Relaxed point defects in HoNi5Si3 (Pnma)

Each is one defect in a periodic cell, named by the atoms that it adds and removes. Nearby atoms may have rearranged, and its site needn't be the most stable one. Unless it was free, the lattice is the bulk crystal's, which may come from another functional.

One interstitial C atom (CHo8Ni40Si24), relaxed in r2SCAN with the lattice free:
73
Lattice="0 -7.5363 0 -0.019 18.8408 -6.5854 18.5851 -18.8408 0.0533" pbc="T T T"
Ni 13.122 -0.947 -6.096
Ni 13.13 2.822 -6.094
Si 4.822 6.59 -6.11
Si 10.887 -0.947 -6.01
Si 10.901 2.822 -6.017
Ni 9.591 0.935 -5.787
Ni 9.591 4.708 -5.787
Ho 2.623 8.487 -5.803
Si 4.857 10.358 -5.789
Ho 2.623 12.228 -5.803
Ni 0.077 10.358 -5.711
Ni 0.069 14.126 -5.702
Ni 7.147 2.822 -5.582
Ni 7.181 6.59 -5.558
Si 17.181 -6.601 -5.511
Si 17.181 -2.828 -5.511
Ni 14.86 -6.6 -5.331
Ni 14.86 -2.83 -5.331
Ni 5.631 0.938 -4.51
Ni 5.631 4.705 -4.51
C 5.625 6.59 -4.421
Ni 16.42 -8.483 -4.204
Ni 16.424 -4.715 -4.199
Si 7.987 -2.879 -4.247
Si 7.987 0.986 -4.247
Si 14.158 -8.483 -4.062
Ho 11.963 -6.6 -4.054
Ni 9.443 -4.715 -4.122
Si 14.159 -4.715 -4.061
Ho 11.963 -2.829 -4.054
Ni 9.408 -0.947 -4.116
Ni 0.265 4.702 -4.069
Ni 0.265 8.477 -4.069
Si 1.584 2.822 -3.829
Ni 3.828 2.822 -3.78
Si 1.574 6.59 -3.848
Ni 3.845 6.59 -3.783
Ni 14.742 -14.136 -2.806
Ni 14.742 -10.366 -2.806
Si 16.975 -14.132 -2.727
Si 16.975 -10.37 -2.727
Ni 18.274 -16.019 -2.51
Ni 18.287 -12.251 -2.499
Si 4.359 -2.842 -2.498
Si 4.359 0.949 -2.498
Ho 6.61 -4.715 -2.428
Ni 2.09 -2.818 -2.355
Ho 6.701 -0.947 -2.388
Ni 2.09 0.925 -2.355
Ni 9.216 -6.591 -2.338
Ni 9.216 -2.839 -2.338
Si 10.68 -8.483 -2.205
Si 10.692 -4.715 -2.198
Ni 13.013 -12.251 -2.036
Ni 13.004 -8.483 -2.036
Ni 3.585 -4.715 -1.316
Ni 3.669 -0.947 -1.252
Si 1.307 -4.715 -1.036
Si 1.347 -0.947 -1.039
Ni 11.459 -14.13 -0.901
Ni 11.459 -10.372 -0.901
Ni 18.451 -21.67 -0.842
Ho 15.913 -19.787 -0.766
Si 13.722 -17.901 -0.768
Ni 18.451 -17.905 -0.842
Ho 15.92 -16.019 -0.765
Si 13.722 -14.138 -0.768
Ni 9.003 -12.251 -0.7
Ni 9.03 -8.483 -0.687
Si 7.703 -10.368 -0.461
Ni 5.441 -10.3 -0.512
Ni 5.441 -6.666 -0.512
Si 7.703 -6.598 -0.461
